Relaxed surfaces of CrIr3 (I4/mmm)

Miller indices refer to the conventional cell with roughly a = 3.8 Å, c = 7.6 Å. A slab's termination, or an adsorbate's site, needn't be the most stable one. Unless it was free, the lattice is the bulk crystal's, which may come from another functional.

A (112) slab (8 Cr and 24 Ir atoms), relaxed in RPBE:
32
Lattice="5.426 0 0 0 9.4216 0 0 0 20.9737" pbc="T T F"
Ir 2.713 1.549 7.215
Cr 0 1.574 7.173
Ir 1.378 3.964 7.233
Ir 4.048 3.964 7.233
Cr 0 6.285 7.173
Ir 2.713 6.26 7.215
Ir 1.378 8.675 7.233
Ir 4.048 8.675 7.233
Ir 0 0.017 9.37
Cr 2.713 0.014 9.351
Ir 1.355 2.395 9.412
Ir 4.071 2.395 9.412
Ir 0 4.728 9.37
Cr 2.713 4.725 9.351
Ir 1.355 7.106 9.412
Ir 4.071 7.106 9.412
Ir 1.358 0.801 11.562
Ir 4.068 0.801 11.562
Cr 0 3.181 11.623
Ir 2.713 3.178 11.604
Ir 1.358 5.511 11.562
Ir 4.068 5.511 11.562
Cr 0 7.892 11.623
Ir 2.713 7.889 11.604
Ir 1.335 3.943 13.741
Ir 4.091 3.943 13.741
Ir 1.335 8.653 13.741
Ir 4.091 8.653 13.741
Ir 0 1.647 13.759
Cr 2.713 1.622 13.801
Cr 2.713 6.333 13.801
Ir 0 6.357 13.759

A (112) slab with H added as an adsorbate (8 Cr, 1 H and 24 Ir atoms, net moment 0.1 μB), relaxed in RPBE with the first 16 atoms held:
33
Lattice="5.426 0 0 0 9.4216 0 0 0 20.9737" pbc="T T F"
Cr 0 1.574 5.923
Cr 0 6.285 5.923
Ir 2.713 1.549 5.965
Ir 1.378 3.964 5.983
Ir 4.048 3.964 5.983
Ir 2.713 6.26 5.965
Ir 1.378 8.675 5.983
Ir 4.048 8.675 5.983
Ir 0 0.017 8.12
Cr 2.713 0.014 8.101
Ir 0 4.728 8.12
Cr 2.713 4.725 8.101
Ir 1.355 2.395 8.162
Ir 4.071 2.395 8.162
Ir 1.355 7.106 8.162
Ir 4.071 7.106 8.162
Ir 1.364 0.802 10.315
Ir 4.078 0.81 10.328
Ir 1.361 5.51 10.319
Ir 4.07 5.51 10.317
Cr 0.006 3.182 10.378
Ir 2.713 3.182 10.353
Cr 0.006 7.9 10.366
Ir 2.717 7.889 10.356
Ir 5.407 1.626 12.545
Ir 1.342 3.97 12.515
Ir 4.091 3.955 12.49
Cr 2.721 6.33 12.546
Ir 5.424 6.359 12.503
Ir 1.345 8.638 12.493
Ir 4.1 8.647 12.494
Cr 2.739 1.608 12.551
H 1.151 2.484 13.627

A (112) slab with H added as an adsorbate (8 Cr, 1 H and 24 Ir atoms, net moment 0.5 μB), relaxed in RPBE with the first 16 atoms held:
33
Lattice="5.426 0 0 0 9.4216 0 0 0 20.9737" pbc="T T F"
Cr 0 1.574 5.923
Cr 0 6.285 5.923
Ir 2.713 1.549 5.965
Ir 1.378 3.964 5.983
Ir 4.048 3.964 5.983
Ir 2.713 6.26 5.965
Ir 1.378 8.675 5.983
Ir 4.048 8.675 5.983
Ir 0 0.017 8.12
Cr 2.713 0.014 8.101
Ir 0 4.728 8.12
Cr 2.713 4.725 8.101
Ir 1.355 2.395 8.162
Ir 4.071 2.395 8.162
Ir 1.355 7.106 8.162
Ir 4.071 7.106 8.162
Ir 1.359 0.797 10.322
Ir 4.068 0.798 10.322
Ir 1.357 5.511 10.313
Ir 4.069 5.512 10.314
Cr 0 3.198 10.364
Ir 2.713 3.186 10.361
Cr 0 7.895 10.355
Ir 2.714 7.882 10.358
Ir 0.001 1.644 12.498
Ir 1.336 3.933 12.493
Ir 4.09 3.934 12.493
Ir 1.342 8.674 12.485
Ir 4.084 8.671 12.486
Cr 2.715 1.623 12.555
Ir 0.001 6.324 12.598
Cr 2.714 6.325 12.559
H 0.013 6.592 14.184

A (112) slab with H added as an adsorbate (8 Cr, 1 H and 24 Ir atoms, net moment 0.2 μB), relaxed in RPBE with the first 16 atoms held:
33
Lattice="5.426 0 0 0 9.4216 0 0 0 20.9737" pbc="T T F"
Cr 0 1.574 5.923
Cr 0 6.285 5.923
Ir 2.713 1.549 5.965
Ir 1.378 3.964 5.983
Ir 4.048 3.964 5.983
Ir 2.713 6.26 5.965
Ir 1.378 8.675 5.983
Ir 4.048 8.675 5.983
Ir 0 0.017 8.12
Cr 2.713 0.014 8.101
Ir 0 4.728 8.12
Cr 2.713 4.725 8.101
Ir 1.355 2.395 8.162
Ir 4.071 2.395 8.162
Ir 1.355 7.106 8.162
Ir 4.071 7.106 8.162
Ir 1.362 0.798 10.314
Ir 4.071 0.802 10.313
Ir 1.355 5.51 10.311
Ir 4.072 5.514 10.32
Ir 2.715 3.181 10.359
Cr 5.416 3.184 10.361
Cr 0.008 7.895 10.366
Ir 2.712 7.886 10.353
Ir 0.006 1.644 12.5
Cr 2.72 1.629 12.544
Ir 1.354 3.912 12.535
Ir 4.099 3.928 12.485
Ir 4.1 8.644 12.482
Ir 1.347 8.669 12.488
Cr 2.735 6.343 12.557
Ir 5.413 6.371 12.564
H 1.172 5.407 13.57

A (112) slab with OH added as an adsorbate (8 Cr, 1 H, 24 Ir and 1 O atoms, net moment 0.8 μB), relaxed in RPBE with the first 16 atoms held:
34
Lattice="5.426 0 0 0 9.4216 0 0 0 20.9737" pbc="T T F"
Cr 0 1.574 5.923
Cr 0 6.285 5.923
Ir 2.713 1.549 5.965
Ir 1.378 3.964 5.983
Ir 4.048 3.964 5.983
Ir 2.713 6.26 5.965
Ir 1.378 8.675 5.983
Ir 4.048 8.675 5.983
Ir 0 0.017 8.12
Cr 2.713 0.014 8.101
Ir 0 4.728 8.12
Cr 2.713 4.725 8.101
Ir 1.355 2.395 8.162
Ir 4.071 2.395 8.162
Ir 1.355 7.106 8.162
Ir 4.071 7.106 8.162
Ir 1.36 0.799 10.312
Ir 4.066 0.799 10.313
Ir 2.713 3.189 10.345
Ir 1.358 5.513 10.306
Ir 4.069 5.512 10.303
Cr 0 3.191 10.384
Cr 0 7.886 10.357
Ir 2.712 7.879 10.353
Cr 2.712 1.631 12.547
Ir 5.425 1.655 12.505
Ir 1.34 3.948 12.481
Ir 4.086 3.948 12.48
Ir 5.423 6.37 12.489
Ir 1.334 8.656 12.481
Ir 4.087 8.654 12.481
Cr 2.705 6.373 12.897
O 2.705 6.289 14.694
H 1.821 6.394 15.093

A (112) slab with OH added as an adsorbate (8 Cr, 1 H, 24 Ir and 1 O atoms, net moment 0.1 μB), relaxed in RPBE with the first 16 atoms held:
34
Lattice="5.426 0 0 0 9.4216 0 0 0 20.9737" pbc="T T F"
Cr 0 1.574 5.923
Cr 0 6.285 5.923
Ir 2.713 1.549 5.965
Ir 1.378 3.964 5.983
Ir 4.048 3.964 5.983
Ir 2.713 6.26 5.965
Ir 1.378 8.675 5.983
Ir 4.048 8.675 5.983
Ir 0 0.017 8.12
Cr 2.713 0.014 8.101
Ir 0 4.728 8.12
Cr 2.713 4.725 8.101
Ir 1.355 2.395 8.162
Ir 4.071 2.395 8.162
Ir 1.355 7.106 8.162
Ir 4.071 7.106 8.162
Ir 4.05 0.804 10.312
Ir 1.359 5.512 10.311
Ir 4.065 5.509 10.307
Ir 2.697 7.905 10.338
Ir 1.321 0.84 10.377
Ir 2.71 3.173 10.355
Cr 5.424 3.171 10.358
Cr 5.421 7.905 10.355
Ir 1.342 3.957 12.487
Ir 4.087 4.012 12.458
Ir 0.016 6.35 12.501
Cr 2.694 6.328 12.542
Ir 1.34 8.636 12.49
Ir 4.089 8.587 12.464
Ir 5.414 1.608 12.56
Cr 2.73 1.624 12.698
O 3.954 1.74 14.247
H 4.031 0.906 14.751
